Relaxed crystal structures

Ba2V2Te2O11 (P21/m), relaxed in r2SCAN:
{"group": "P2_1/m", "cell": {"a": 7.525, "b": 7.684, "c": 9.629, "beta": 93.81}, "sites": [["Ba", "2e", 0.1313, 0.25, 0.3556], ["Ba", "2e", 0.8662, 0.25, 0.9275], ["V", "2e", 0.3887, 0.25, 0.0754], ["V", "2e", 0.6854, 0.25, 0.5131], ["Te", "4f", 0.289, 0.0359, 0.7382], ["O", "2e", 0.1959, 0.25, 0.6464], ["O", "2e", 0.3385, 0.25, 0.8896], ["O", "2e", 0.4846, 0.25, 0.4346], ["O", "2e", 0.6145, 0.25, 0.1175], ["O", "2e", 0.6787, 0.25, 0.6832], ["O", "4f", 0.082, 0.5195, 0.8195], ["O", "4f", 0.1949, 0.5676, 0.5507], ["O", "4f", 0.2957, 0.0751, 0.1422]]}

AgCu2VO4 (C2/c), relaxed in r2SCAN:
{"group": "C2/c", "cell": {"a": 9.369, "b": 4.957, "c": 9.999, "beta": 119.1}, "sites": [["Ag", "4a", 0, 0, 0], ["Cu", "8f", 0.2323, 0.4552, 0.0873], ["V", "4e", 0, 0.5658, 0.25], ["O", "8f", 0.0938, 0.3602, 0.4089], ["O", "8f", 0.145, 0.2365, 0.7337]]}

NaCu2VO4 (C2/c), relaxed in r2SCAN:
{"group": "C2/c", "cell": {"a": 10.097, "b": 4.804, "c": 10.195, "beta": 122.61}, "sites": [["Na", "4a", 0, 0, 0], ["Cu", "8f", 0.2419, 0.4739, 0.0925], ["V", "4e", 0, 0.5544, 0.25], ["O", "8f", 0.0954, 0.3413, 0.4117], ["O", "8f", 0.1325, 0.2402, 0.734]]}

Ag5CuV2O8 (P1), relaxed in r2SCAN:
{"group": "P1", "cell": {"a": 5.502, "b": 4.951, "c": 10.193, "alpha": 88.73, "beta": 112.89, "gamma": 63.29}, "sites": [["Ag", "1a", 0, 0, 0], ["Ag", "1a", -0.0506, 0.0184, 0.4871], ["Cu", "1a", 0.4485, 0.2331, 0.0857], ["Ag", "1a", 0.5021, 0.8018, 0.9104], ["Ag", "1a", 0.4869, 0.7179, 0.3966], ["Ag", "1a", 0.4338, 0.3381, 0.5907], ["V", "1a", -0.0376, 0.548, 0.2394], ["V", "1a", -0.0254, 0.4736, 0.7506], ["O", "1a", 0.1354, 0.2702, 0.3994], ["O", "1a", 0.7855, 0.7846, 0.6018], ["O", "1a", 0.7881, 0.408, 0.1038], ["O", "1a", 0.1855, 0.5451, 0.9093], ["O", "1a", 0.2042, 0.156, 0.707], ["O", "1a", 0.6958, 0.901, 0.2519], ["O", "1a", 0.7184, 0.4072, 0.7838], ["O", "1a", 0.2355, 0.5849, 0.2077]]}

Ag2CuVO4 (Cc), relaxed in r2SCAN:
{"group": "Cc", "cell": {"a": 9.585, "b": 4.912, "c": 10.188, "beta": 117.49}, "sites": [["Ag", "4a", 0.005, 0.0139, 0.997], ["Ag", "4a", 0.2596, 0.0491, 0.9092], ["Cu", "4a", 0.2287, 0.4584, 0.0903], ["V", "4a", 0.9934, 0.5361, 0.247], ["O", "4a", 0.0903, 0.366, 0.4146], ["O", "4a", 0.402, 0.7984, 0.1102], ["O", "4a", 0.1263, 0.7105, 0.2082], ["O", "4a", 0.3547, 0.2536, 0.2571]]}

Ag9Cu3V4O16 (P1), relaxed in r2SCAN:
{"group": "P1", "cell": {"a": 5.512, "b": 9.946, "c": 10.107, "alpha": 88.45, "beta": 112.86, "gamma": 62.46}, "sites": [["Ag", "1a", 0, 0, 0], ["Ag", "1a", 0.0937, 0.4974, 0.0119], ["Ag", "1a", 0.9714, 0.0067, 0.4828], ["Ag", "1a", 0.9958, 0.5007, 0.4986], ["Cu", "1a", 0.4661, 0.1126, 0.0824], ["Cu", "1a", 0.4855, 0.6166, 0.0928], ["Cu", "1a", 0.5211, 0.3804, 0.9011], ["Ag", "1a", 0.521, 0.8982, 0.9123], ["Ag", "1a", 0.5112, 0.3566, 0.3944], ["Ag", "1a", 0.5208, 0.8458, 0.4017], ["Ag", "1a", 0.467, 0.1558, 0.5876], ["Ag", "1a", 0.4666, 0.6624, 0.6032], ["V", "1a", 0.9888, 0.2753, 0.2314], ["V", "1a", 0.985, 0.7707, 0.2453], ["V", "1a", 0.9919, 0.2335, 0.7456], ["V", "1a", 1.02, 0.7228, 0.7623], ["O", "1a", 0.1684, 0.1256, 0.3865], ["O", "1a", 0.1601, 0.6337, 0.4102], ["O", "1a", 0.8057, 0.3913, 0.5959], ["O", "1a", 0.835, 0.8709, 0.6045], ["O", "1a", 0.7906, 0.2258, 0.0814], ["O", "1a", 0.8128, 0.699, 0.1122], ["O", "1a", 0.2149, 0.2655, 0.9021], ["O", "1a", 0.2103, 0.7744, 0.9135], ["O", "1a", 0.2169, 0.073, 0.6993], ["O", "1a", 0.2714, 0.551, 0.7367], ["O", "1a", 0.7377, 0.4454, 0.2594], ["O", "1a", 0.7153, 0.9509, 0.2548], ["O", "1a", 0.7274, 0.2089, 0.7798], ["O", "1a", 0.7521, 0.7002, 0.7934], ["O", "1a", 0.2664, 0.2932, 0.2037], ["O", "1a", 0.2572, 0.7872, 0.2118]]}

Ag5CuV2O8 (P1), relaxed in r2SCAN:
{"group": "P1", "cell": {"a": 5.509, "b": 4.958, "c": 20.377, "alpha": 90.82, "beta": 113.79, "gamma": 63}, "sites": [["Ag", "1a", 0, 0, 0], ["Ag", "1a", 0.0011, 0.0258, 0.2458], ["Ag", "1a", -0.0507, 0.0556, 0.4926], ["Ag", "1a", -0.0387, 0.0112, 0.7463], ["Cu", "1a", 0.4676, 0.2324, 0.0452], ["Ag", "1a", 0.4296, 0.2547, 0.542], ["Ag", "1a", 0.478, 0.8359, 0.443], ["Ag", "1a", 0.513, 0.7911, 0.9582], ["Ag", "1a", 0.499, 0.7287, 0.1978], ["Ag", "1a", 0.504, 0.7029, 0.7061], ["Cu", "1a", 0.4406, 0.3635, 0.2907], ["Ag", "1a", 0.4383, 0.3236, 0.7956], ["V", "1a", -0.018, 0.5642, 0.1232], ["V", "1a", -0.0386, 0.561, 0.6201], ["V", "1a", -0.0446, 0.5372, 0.3654], ["V", "1a", -0.0115, 0.4515, 0.8783], ["O", "1a", 0.173, 0.309, 0.2068], ["O", "1a", 0.1455, 0.2602, 0.6931], ["O", "1a", 0.783, 0.8449, 0.2949], ["O", "1a", 0.7991, 0.7646, 0.8078], ["O", "1a", 0.8055, 0.408, 0.0587], ["O", "1a", 0.7698, 0.4621, 0.5412], ["O", "1a", 0.1213, 0.6409, 0.446], ["O", "1a", 0.2096, 0.5256, 0.9569], ["O", "1a", 0.2349, 0.2253, 0.3524], ["O", "1a", 0.2126, 0.134, 0.8532], ["O", "1a", 0.7119, 0.9177, 0.1286], ["O", "1a", 0.7109, 0.8839, 0.6387], ["O", "1a", 0.689, 0.4512, 0.3707], ["O", "1a", 0.7333, 0.3877, 0.8957], ["O", "1a", 0.2398, 0.6017, 0.1009], ["O", "1a", 0.2154, 0.6358, 0.6067]]}

Ag5CuV2O8 (P1), relaxed in r2SCAN:
{"group": "P1", "cell": {"a": 5.552, "b": 9.966, "c": 10.19, "alpha": 89.38, "beta": 113.15, "gamma": 62.5}, "sites": [["Ag", "1a", 0, 0, 0], ["Ag", "1a", 0.0918, 0.5011, 0.0152], ["Ag", "1a", 1.0033, -0.0015, 0.4988], ["Ag", "1a", 1.0043, 0.4987, 0.5], ["Ag", "1a", 0.4825, 0.1059, 0.0898], ["Cu", "1a", 0.4774, 0.6212, 0.0968], ["Cu", "1a", 0.5254, 0.3791, 0.8996], ["Ag", "1a", 0.524, 0.8887, 0.9101], ["Ag", "1a", 0.5316, 0.346, 0.397], ["Ag", "1a", 0.5236, 0.8433, 0.4111], ["Ag", "1a", 0.4797, 0.1547, 0.5886], ["Ag", "1a", 0.4814, 0.6502, 0.6059], ["V", "1a", 0.9858, 0.2798, 0.2304], ["V", "1a", 0.9984, 0.7635, 0.2584], ["V", "1a", 1.0071, 0.2327, 0.7417], ["V", "1a", 0.023, 0.7202, 0.7679], ["O", "1a", 0.1694, 0.1325, 0.3833], ["O", "1a", 0.1853, 0.6152, 0.4125], ["O", "1a", 0.8252, 0.3823, 0.5889], ["O", "1a", 0.8351, 0.8674, 0.6141], ["O", "1a", 0.8041, 0.2258, 0.0778], ["O", "1a", 0.7958, 0.7105, 0.116], ["O", "1a", 0.2145, 0.2813, 0.8855], ["O", "1a", 0.2023, 0.7765, 0.92], ["O", "1a", 0.2452, 0.0648, 0.7058], ["O", "1a", 0.2806, 0.5527, 0.7419], ["O", "1a", 0.7271, 0.4476, 0.2556], ["O", "1a", 0.7569, 0.9314, 0.293], ["O", "1a", 0.7471, 0.2101, 0.7793], ["O", "1a", 0.7619, 0.6902, 0.7967], ["O", "1a", 0.2513, 0.3083, 0.2041], ["O", "1a", 0.2536, 0.7896, 0.2199]]}
